Relaxed structures from a DFT study of randomly placed Al atoms on Ti sites in Ti (P63/mmc); 3.1 per 100 lattice sites

They can include metastable forms, forms that only their symmetry keeps from distorting, and reference structures, such as a clean host or a free molecule. Many lattices were held, and may come from another functional. Learned potentials proposed many of the starting structures, and made any amorphous part.

A periodic cell (6 Al and 186 Ti atoms), relaxed in PBEsol with the lattice free:
192
Lattice="11.5825 0.0039 9.183 -5.8032 -10.0309 9.1938 5.7904 -10.0167 -9.1861" pbc="T T T"
Ti 4.333 -9.166 -5.769
Ti 5.828 -11.683 -5.732
Ti 7.274 -9.205 -5.7
Ti 4.329 -10.84 -3.469
Ti 10.169 -10.846 -3.479
Ti 5.792 -8.42 -3.452
Ti 4.381 -5.874 -3.471
Ti 2.889 -13.349 -3.445
Ti 5.816 -13.33 -3.438
Al 7.25 -10.846 -3.431
Ti 8.709 -8.418 -3.45
Ti 2.892 -8.346 -3.448
Ti 2.883 -11.663 -1.15
Ti 11.555 -11.669 -1.151
Al 7.228 -9.19 -1.164
Ti 5.829 -6.698 -1.162
Ti 8.655 -6.707 -1.165
Ti 2.933 -6.631 -1.171
Al 1.431 -4.189 -1.157
Ti 2.9 -16.7 -1.135
Ti 1.449 -14.201 -1.148
Ti 4.344 -14.166 -1.149
Ti 7.225 -14.186 -1.117
Ti 5.768 -11.616 -1.147
Ti 8.685 -11.619 -1.136
Ti 4.315 -9.178 -1.125
Ti 10.141 -9.194 -1.121
Ti 13.048 -9.197 -1.141
Ti 1.417 -9.132 -1.139
Ti 4.325 -4.201 -1.144
Ti 2.869 -13.355 1.149
Ti 11.593 -13.371 1.145
Ti 13.052 -10.874 1.14
Ti 15.947 -10.874 1.144
Ti 1.391 -10.834 1.141
Ti 7.212 -10.839 1.11
Ti 5.805 -8.356 1.14
Ti 8.66 -8.383 1.129
Ti 14.481 -8.356 1.141
Al -0.011 -8.339 1.147
Ti 2.859 -8.308 1.149
Ti 1.453 -5.871 1.118
Ti 10.125 -5.859 1.138
Ti -0.004 -3.392 1.142
Ti 2.848 -3.37 1.117
Ti 0.008 -18.398 1.152
Ti 2.901 -18.375 1.157
Ti 1.438 -15.88 1.154
Ti 7.229 -15.853 1.153
Ti 4.337 -15.844 1.152
Ti -0.013 -13.373 1.157
Ti 5.769 -13.33 1.153
Ti 8.679 -13.336 1.151
Ti 4.284 -10.851 1.176
Ti 10.153 -10.874 1.179
Ti 11.58 -8.36 1.16
Ti 4.377 -5.854 1.17
Ti 7.236 -5.813 1.155
Ti 5.784 -3.327 1.158
Ti 1.488 -0.829 1.211
Ti 4.398 -19.206 3.425
Ti 0.003 -16.744 3.444
Ti 2.901 -16.73 3.448
Ti 10.12 -14.193 3.444
Ti 13.034 -14.189 3.438
Ti 5.771 -11.679 3.447
Ti 8.665 -11.682 3.449
Ti 14.491 -11.685 3.429
Ti -1.433 -9.177 3.441
Ti 1.429 -9.168 3.434
Ti 4.325 -9.153 3.443
Ti 7.223 -9.19 3.417
Ti 0.008 -6.695 3.439
Ti 8.672 -6.711 3.404
Ti 11.571 -6.663 3.446
Ti 14.456 -6.666 3.449
Ti 1.445 -4.212 3.4
Ti 10.122 -4.158 3.443
Ti 7.263 -4.136 3.447
Al 5.813 -1.677 3.442
Ti 5.79 -16.696 3.452
Ti 8.674 -16.712 3.452
Ti -1.459 -14.218 3.457
Ti 1.434 -14.22 3.454
Ti 4.326 -14.193 3.45
Ti 7.227 -14.187 3.451
Ti -0.009 -11.728 3.48
Ti 2.86 -11.683 3.455
Ti 11.59 -11.692 3.451
Ti 10.125 -9.174 3.458
Ti 13.02 -9.178 3.451
Ti 2.918 -6.649 3.473
Ti 5.806 -6.649 3.452
Ti -1.427 -4.164 3.452
Ti 4.343 -4.117 3.452
Ti 2.919 -1.688 3.476
Ti 8.666 -18.41 5.744
Ti 1.448 -15.887 5.72
Ti 4.322 -15.88 5.749
Ti 10.113 -15.882 5.746
Ti 13.011 -15.867 5.75
Ti 2.872 -13.358 5.739
Ti 5.774 -13.366 5.748
Ti 11.574 -13.371 5.735
Ti 7.222 -10.854 5.74
Ti 4.325 -10.847 5.745
Ti 10.126 -10.846 5.744
Ti 13.014 -10.839 5.743
Ti 8.664 -8.361 5.734
Ti -0.011 -8.348 5.717
Ti 2.88 -8.344 5.745
Ti 5.777 -8.334 5.735
Ti 10.07 -5.858 5.715
Ti -1.452 -5.837 5.748
Ti 1.429 -5.838 5.741
Ti 4.35 -5.81 5.748
Ti 7.252 -5.82 5.737
Ti 12.999 -5.824 5.745
Ti 5.79 -3.299 5.742
Al 8.679 -3.337 5.737
Ti 7.234 -0.874 5.744
Ti 5.782 -18.359 5.777
Ti 7.221 -15.871 5.754
Ti -2.928 -13.397 5.758
Ti -0.029 -13.384 5.762
Ti 8.678 -13.362 5.752
Ti -1.473 -10.868 5.757
Ti 1.424 -10.851 5.754
Ti -2.898 -8.355 5.753
Ti 11.575 -8.322 5.768
Ti 2.842 -3.337 5.766
Ti 11.573 -3.323 5.755
Ti 10.13 -19.233 8.035
Ti 8.673 -16.725 8.038
Ti 11.577 -16.715 8.041
Ti 1.435 -14.21 8.039
Ti 4.332 -14.208 8.039
Ti 7.233 -14.2 8.044
Ti 10.129 -14.216 8.043
Ti 2.875 -11.7 8.044
Ti 5.779 -11.697 8.046
Ti 8.693 -11.684 8.043
Ti 11.577 -11.716 8.017
Ti -1.445 -9.207 8.043
Ti 1.441 -9.193 8.035
Ti 4.335 -9.181 8.04
Ti 7.235 -9.183 8.038
Ti 10.151 -9.176 8.049
Ti -0.007 -6.674 8.03
Ti 2.882 -6.674 8.039
Ti 5.78 -6.658 8.035
Ti 8.637 -6.695 8.034
Ti 4.339 -4.151 8.044
Ti 7.243 -4.152 8.017
Ti 10.132 -4.2 8.009
Ti 8.716 -1.7 8.025
Ti 5.776 -16.708 8.054
Ti -2.922 -11.716 8.052
Ti -0.021 -11.714 8.07
Ti -4.333 -9.196 8.055
Ti 11.548 -6.655 8.051
Ti 11.653 -1.667 8.068
Ti 7.228 -15.872 10.343
Ti 10.124 -15.89 10.343
Ti 2.907 -13.378 10.336
Ti 5.786 -13.381 10.342
Ti 1.415 -10.87 10.349
Ti 4.324 -10.865 10.33
Ti 7.254 -10.848 10.329
Ti 10.166 -10.846 10.338
Ti 2.881 -8.365 10.341
Ti 5.778 -8.359 10.337
Ti 0.006 -8.321 10.311
Ti 8.7 -8.337 10.337
Ti 7.21 -5.853 10.337
Ti 4.323 -5.848 10.331
Ti 8.707 -3.364 10.306
Ti 8.672 -13.369 10.351
Ti -1.447 -10.9 10.351
Ti 10.085 -5.879 10.357
Ti 2.89 -11.727 12.632
Ti 5.814 -11.683 12.605
Ti 8.7 -11.689 12.637
Ti 1.413 -9.212 12.639
Ti 4.328 -9.216 12.641
Ti 7.249 -9.169 12.627
Ti 5.763 -6.675 12.633
Ti 7.211 -14.191 12.667
Ti 8.652 -6.663 12.667
Ti 4.347 -10.92 14.935
Ti 7.229 -10.835 14.909
Ti 5.78 -8.359 14.923

A periodic cell (6 Al and 186 Ti atoms), relaxed in PBEsol with the lattice free:
192
Lattice="-8.6961 10.0215 -4.5915 -2.89 5.0199 13.7782 11.5818 10.0161 0.0132" pbc="T T T"
Ti -7.242 9.185 -3.44
Ti -5.788 11.703 -3.449
Ti -2.899 11.698 -3.44
Ti -4.372 14.23 -3.44
Ti -1.467 14.2 -3.445
Ti 0.001 16.709 -3.44
Ti 2.885 16.688 -3.432
Ti 1.447 19.205 -3.435
Ti 1.465 5.924 -1.153
Ti -0.007 8.342 -1.171
Ti -4.347 10.841 -1.15
Ti -1.454 15.85 -1.155
Ti -4.356 5.826 -1.143
Ti -1.42 5.847 -1.146
Ti -5.8 8.347 -1.128
Ti -2.918 8.342 -1.139
Al 2.914 8.349 -1.138
Ti -7.232 10.849 -1.149
Ti 4.287 10.823 -1.122
Ti -1.465 10.851 -1.142
Ti 1.432 10.852 -1.112
Ti 7.243 10.874 -1.106
Ti -0.018 13.347 -1.139
Ti 5.777 13.342 -1.102
Ti -5.798 13.363 -1.136
Ti -2.916 13.365 -1.146
Ti 2.888 13.352 -1.132
Ti 8.694 13.378 -1.122
Ti 4.328 15.844 -1.13
Ti 1.419 15.867 -1.136
Ti -0.021 18.398 -1.127
Ti 2.887 18.371 -1.13
Ti 0.035 1.685 1.137
Ti 1.495 4.225 1.134
Ti -2.892 6.634 1.13
Ti 4.352 9.146 1.13
Ti -1.465 9.164 1.148
Ti -8.654 11.692 1.148
Ti -5.787 11.726 1.132
Ti -2.919 11.683 1.145
Ti 8.718 11.673 1.141
Ti -7.233 14.223 1.148
Ti -4.34 14.23 1.148
Ti -2.859 16.734 1.148
Ti 2.857 16.679 1.142
Ti -1.437 4.161 1.155
Ti -0.004 6.686 1.178
Al 2.901 6.706 1.152
Ti 5.811 6.722 1.187
Ti 1.43 9.126 1.154
Ti -7.226 9.184 1.164
Ti -4.368 9.182 1.16
Ti 7.234 9.207 1.19
Ti -0.034 11.668 1.167
Ti 2.85 11.69 1.162
Ti 5.775 11.694 1.174
Ti -1.456 14.192 1.152
Ti 1.436 14.18 1.157
Ti 4.347 14.182 1.178
Ti 7.214 14.17 1.173
Ti -0.045 16.713 1.16
Ti 5.783 16.741 1.157
Al -1.441 19.23 1.164
Ti 1.443 19.219 1.159
Ti 0.038 3.37 3.442
Ti -4.376 5.854 3.45
Ti 1.473 5.883 3.44
Ti 4.341 5.895 3.439
Al -5.801 8.349 3.446
Ti -2.942 8.308 3.447
Ti 2.904 8.366 3.411
Ti -4.387 10.845 3.448
Ti 4.303 10.901 3.434
Ti 10.183 10.886 3.435
Ti -2.9 13.348 3.447
Ti -8.679 13.369 3.443
Ti -4.334 15.891 3.439
Ti -2.869 18.398 3.44
Ti -0.011 18.399 3.437
Ti -1.461 5.83 3.452
Ti -0.043 8.371 3.471
Ti 5.829 8.431 3.484
Ti -1.5 10.836 3.45
Ti 1.42 10.843 3.454
Ti -7.194 10.854 3.452
Ti 7.27 10.89 3.478
Ti -0.006 13.348 3.456
Ti 8.661 13.331 3.46
Ti -5.787 13.377 3.452
Ti 2.907 13.351 3.465
Al 5.788 13.374 3.458
Ti -1.451 15.834 3.471
Ti 1.444 15.854 3.456
Ti 4.357 15.885 3.452
Ti 2.913 18.336 3.458
Ti 1.506 20.871 3.484
Ti -1.445 4.153 5.735
Ti 0.004 6.665 5.736
Ti 2.927 6.709 5.709
Ti -4.37 9.183 5.733
Ti 1.443 9.161 5.736
Ti 4.371 9.234 5.74
Ti -2.92 11.687 5.747
Ti -0.029 11.676 5.741
Ti 5.783 11.68 5.727
Ti -10.143 14.19 5.741
Ti -7.241 14.22 5.743
Ti -4.338 14.225 5.746
Ti 4.357 14.178 5.739
Ti 7.222 14.159 5.745
Ti -5.798 16.723 5.738
Ti -2.907 16.727 5.739
Ti 0 16.7 5.736
Ti -4.331 19.215 5.746
Ti -1.446 19.209 5.726
Ti -0.001 21.7 5.749
Ti -2.879 6.643 5.762
Ti -1.473 9.176 5.754
Ti 8.742 11.642 5.779
Ti -8.669 11.691 5.751
Ti -5.794 11.727 5.776
Ti 2.857 11.68 5.768
Ti -1.448 14.179 5.753
Ti 1.431 14.177 5.771
Ti 2.871 16.657 5.777
Ti 5.794 16.74 5.756
Ti 1.459 19.183 5.756
Ti 4.349 19.193 5.752
Ti -1.431 5.835 8.04
Ti 1.473 5.867 8.023
Ti -0.003 8.342 8.037
Ti -5.783 8.363 8.023
Ti -2.904 8.356 8.038
Ti 2.919 8.371 8.029
Ti -7.244 10.846 8.049
Ti 1.417 10.833 8.02
Ti -4.346 10.85 8.044
Ti -1.443 10.87 8.039
Ti 7.234 10.854 8.047
Ti -8.684 13.358 8.038
Ti -2.894 13.375 8.039
Ti 5.779 13.356 8.022
Ti 8.693 13.354 8.046
Ti -7.237 15.878 8.04
Ti -4.358 15.895 8.042
Ti -1.487 15.886 8.018
Ti 4.366 15.877 8.035
Ti 7.243 15.859 8.048
Ti -5.807 18.393 8.042
Ti -0.011 18.375 8.036
Ti -1.461 20.89 8.037
Ti -0.007 23.38 8.049
Ti 4.326 10.893 8.058
Ti -5.788 13.374 8.053
Ti 0.01 13.364 8.085
Ti 2.864 13.399 8.052
Ti 1.421 15.846 8.06
Ti 2.896 18.347 8.059
Ti -2.908 18.397 8.05
Ti 1.445 20.868 8.056
Ti -2.882 6.693 10.333
Ti 0.01 6.684 10.328
Ti -4.346 9.179 10.336
Ti -1.44 9.214 10.335
Ti 1.457 9.206 10.327
Ti -8.691 11.685 10.345
Ti -5.794 11.683 10.347
Ti -2.897 11.689 10.315
Ti 2.88 11.684 10.321
Ti 5.791 11.703 10.343
Ti -7.242 14.202 10.341
Ti -4.344 14.204 10.336
Ti -1.407 14.223 10.344
Ti 4.314 14.211 10.341
Ti 7.241 14.186 10.337
Ti -2.898 16.699 10.346
Ti -0.027 16.7 10.323
Ti 5.788 16.697 10.349
Ti -1.456 19.225 10.347
Ti 0.052 11.713 10.369
Al 1.435 14.196 10.352
Ti 2.881 16.648 10.369
Ti 1.445 19.185 10.354
Ti 4.335 19.183 10.354
Ti -1.429 5.849 12.625
Ti -2.869 8.382 12.633
Ti 0.012 8.354 12.606
Ti 4.331 10.887 12.638
Ti 2.894 13.374 12.627
Ti 5.787 13.397 12.645
Ti 7.266 15.884 12.632
Ti 1.462 10.89 12.661

A periodic cell (6 Al and 186 Ti atoms), relaxed in PBEsol with the lattice free:
192
Lattice="1.4627 -2.5061 13.7766 -13.0281 -7.5003 -0.0111 7.2547 -12.5364 -4.587" pbc="T T T"
Ti -5.779 -18.385 -3.475
Ti -4.32 -15.874 -3.454
Ti -2.888 -18.389 -3.432
Ti -1.42 -15.882 -3.438
Ti 1.445 -15.875 -3.442
Ti 0.038 -13.366 -3.447
Ti 2.936 -13.375 -3.423
Ti 5.794 -13.384 -3.416
Ti 4.37 -10.839 -3.44
Ti -5.742 -16.688 -1.183
Ti -4.321 -14.197 -1.152
Ti -1.441 -14.177 -1.173
Ti -8.679 -11.69 -1.159
Ti -5.771 -11.674 -1.157
Ti -2.894 -11.719 -1.184
Ti 0.037 -11.701 -1.151
Ti 5.775 -11.688 -1.151
Ti -7.241 -9.166 -1.162
Ti 1.406 -9.179 -1.161
Ti 0.01 -6.669 -1.157
Ti -4.344 -19.21 -1.146
Ti -2.849 -16.693 -1.145
Ti 0.044 -16.68 -1.129
Ti -7.225 -14.197 -1.147
Ti 1.492 -14.219 -1.148
Al 4.351 -14.194 -1.136
Ti 2.945 -11.687 -1.143
Ti -4.341 -9.175 -1.111
Ti -1.482 -9.177 -1.131
Ti 4.35 -9.213 -1.131
Ti -2.911 -6.701 -1.135
Ti 2.908 -6.701 -1.144
Ti 1.467 -4.196 -1.15
Ti -2.856 -18.368 1.135
Ti -5.788 -18.349 1.136
Ti -7.201 -15.908 1.141
Ti -4.306 -15.867 1.148
Ti -1.386 -15.836 1.149
Al 1.497 -15.841 1.147
Ti -8.678 -13.393 1.138
Ti -5.764 -13.351 1.142
Ti -2.862 -13.356 1.143
Ti 0.051 -13.395 1.144
Ti -10.121 -10.873 1.14
Ti -7.228 -10.867 1.113
Ti -1.428 -10.878 1.12
Ti 1.489 -10.854 1.144
Al 4.356 -10.876 1.141
Ti -4.265 -10.843 1.14
Ti -8.666 -8.353 1.148
Ti 2.889 -8.408 1.145
Ti -11.583 -8.35 1.15
Ti -5.745 -8.327 1.131
Ti -7.25 -5.84 1.137
Ti -4.36 -5.828 1.115
Ti 0.029 -3.389 1.141
Ti 2.968 -13.377 1.171
Ti 5.794 -13.376 1.152
Al -2.909 -8.352 1.164
Ti -0.045 -8.35 1.159
Ti -1.465 -5.884 1.167
Ti 1.456 -5.878 1.156
Ti -2.886 -3.323 1.167
Ti -4.317 -19.21 3.436
Ti -1.381 -19.177 3.407
Ti -2.842 -16.692 3.436
Ti 0.071 -16.667 3.425
Ti 2.922 -16.674 3.444
Ti -7.219 -14.197 3.429
Ti -4.319 -14.174 3.439
Ti 1.48 -14.19 3.437
Ti -8.673 -11.688 3.424
Ti 0.017 -11.683 3.435
Ti 2.911 -11.666 3.432
Ti 5.781 -11.662 3.407
Ti -5.775 -11.647 3.425
Ti -10.129 -9.171 3.441
Ti -7.196 -9.206 3.425
Al -4.33 -9.172 3.424
Ti -1.502 -9.205 3.446
Ti 4.341 -9.205 3.426
Ti -8.663 -6.67 3.439
Ti -5.787 -6.681 3.429
Ti -2.958 -6.673 3.444
Ti 2.901 -6.692 3.441
Ti 1.459 -4.179 3.448
Ti -4.356 -4.14 3.435
Ti -1.452 -4.138 3.45
Ti -5.737 -16.689 3.457
Ti -1.444 -14.176 3.463
Ti 4.418 -14.198 3.479
Ti 7.283 -14.174 3.46
Ti -2.873 -11.683 3.464
Ti 1.4 -9.163 3.456
Ti -0.02 -6.665 3.469
Ti -0.031 -1.696 3.457
Al -4.31 -20.869 5.729
Ti -5.765 -18.398 5.733
Ti -2.861 -18.402 5.727
Ti 0.032 -18.357 5.735
Ti -7.217 -15.867 5.723
Ti -4.303 -15.872 5.732
Ti -1.403 -15.871 5.735
Ti 1.495 -15.861 5.714
Ti -8.683 -13.366 5.729
Ti -5.769 -13.352 5.724
Ti -2.879 -13.358 5.75
Ti 0.044 -13.364 5.735
Ti 2.935 -13.362 5.743
Ti -7.247 -10.866 5.749
Ti 1.479 -10.871 5.736
Ti 4.367 -10.865 5.712
Ti -10.12 -10.847 5.728
Ti -4.33 -10.825 5.719
Ti -0.025 -8.355 5.747
Ti 2.907 -8.37 5.727
Ti -11.586 -8.334 5.745
Ti -8.667 -8.342 5.721
Ti -5.766 -8.344 5.721
Ti -2.906 -8.341 5.695
Ti 1.458 -5.87 5.735
Ti -7.183 -5.811 5.729
Ti -1.471 -5.822 5.742
Ti -2.886 -3.287 5.742
Ti 4.403 -15.87 5.758
Ti 5.863 -13.335 5.751
Ti -1.403 -10.867 5.76
Ti -4.363 -5.782 5.756
Ti 0.03 -3.356 5.77
Ti -4.326 -19.225 8.021
Ti -5.763 -16.7 8.028
Ti -2.874 -16.71 8.026
Ti 0.052 -16.694 8.031
Ti 2.941 -16.689 8.033
Ti -7.222 -14.179 8.022
Ti -4.332 -14.195 8.03
Ti -1.424 -14.186 8.03
Ti 1.479 -14.193 8.032
Ti 4.388 -14.195 8.046
Ti 7.288 -14.208 8.035
Ti -8.695 -11.674 8.034
Ti -5.783 -11.68 8.03
Ti -2.899 -11.682 8.042
Ti 0.012 -11.692 8.05
Ti 2.914 -11.684 8.035
Ti -10.147 -9.154 8.022
Ti -7.244 -9.174 8.022
Ti -4.343 -9.184 7.999
Ti -1.454 -9.181 8.043
Ti 1.447 -9.185 8.03
Ti 4.347 -9.184 8.026
Ti -2.893 -6.663 8.031
Ti -0.006 -6.68 8.031
Ti 2.899 -6.699 8.036
Ti -1.439 -4.165 8.043
Ti 1.464 -4.212 8.022
Ti -1.396 -19.191 8.054
Ti 5.787 -11.666 8.057
Ti -5.77 -6.694 8.054
Ti -5.759 -18.364 10.333
Ti -7.213 -15.866 10.319
Ti -4.313 -15.871 10.334
Ti -1.421 -15.879 10.307
Ti -8.668 -13.352 10.322
Ti -5.772 -13.356 10.324
Ti -2.872 -13.356 10.326
Ti 0.043 -13.371 10.339
Ti 2.946 -13.376 10.33
Ti -4.33 -10.852 10.323
Ti 1.452 -10.865 10.332
Ti 4.362 -10.857 10.346
Ti -10.155 -10.833 10.329
Ti -7.247 -10.839 10.331
Ti -5.795 -8.353 10.32
Ti 0.008 -8.357 10.338
Ti 2.917 -8.365 10.333
Ti -8.705 -8.31 10.313
Ti -2.89 -8.343 10.317
Ti 1.458 -5.865 10.339
Ti -4.321 -5.832 10.333
Ti -1.425 -5.844 10.342
Ti 0.049 -3.327 10.336
Ti -1.439 -10.865 10.363
Ti -8.681 -11.683 12.636
Ti -10.141 -9.161 12.609
Ti -7.259 -9.168 12.623
Ti -4.367 -9.164 12.595
Ti -5.777 -6.663 12.625
Ti -2.874 -6.665 12.624
Ti 0.006 -6.709 12.643
Ti -1.412 -4.17 12.655
Ti 1.455 -4.211 12.663
